Relaxed structures from a DFT study of a free-standing 0.83 nm diameter [001] nanowire of CuAl2 (I4/mcm); 18 atoms per repeat

They can include metastable forms, forms that only their symmetry keeps from distorting, and reference structures, such as a clean host or a free molecule. Many lattices were held, and may come from another functional.

A wire (12 Al and 6 Cu atoms), relaxed in PBEsol:
18
Lattice="4.7938 0 0 0 18.9 0 0 -9.45 16.3679" pbc="T F F"
Al 2.397 4.5 5.196
Al 0 2.907 5.253
Al 2.397 7.136 5.558
Al 2.397 1.792 6.367
Al 0 5.933 6.486
Cu 1.198 3.863 7.327
Cu 3.596 3.863 7.327
Cu 1.183 7.918 7.525
Cu 3.611 7.918 7.525
Al 0 1.732 7.959
Al 2.397 5.883 8.196
Al 0 4.741 9.342
Al 2.397 3.027 9.395
Al 0 7.375 9.675
Al 0 2.103 10.593
Al 2.397 6.219 10.83
Cu 1.214 4.07 11.377
Cu 3.58 4.07 11.377

A wire (12 Al and 6 Cu atoms), relaxed in r2SCAN:
18
Lattice="4.7938 0 0 0 18.9 0 0 -9.45 16.3679" pbc="T F F"
Al 0 2.888 5.25
Al 2.397 4.51 5.185
Al 2.397 7.128 5.577
Al 2.397 1.795 6.353
Al 0 5.944 6.537
Cu 1.199 3.86 7.304
Cu 3.595 3.86 7.304
Cu 1.187 7.946 7.525
Cu 3.607 7.946 7.525
Al 0 1.744 7.97
Al 2.397 5.889 8.183
Al 0 4.715 9.347
Al 2.397 3.078 9.39
Al 0 7.352 9.647
Al 0 2.108 10.589
Al 2.397 6.18 10.819
Cu 1.211 4.053 11.403
Cu 3.583 4.053 11.403
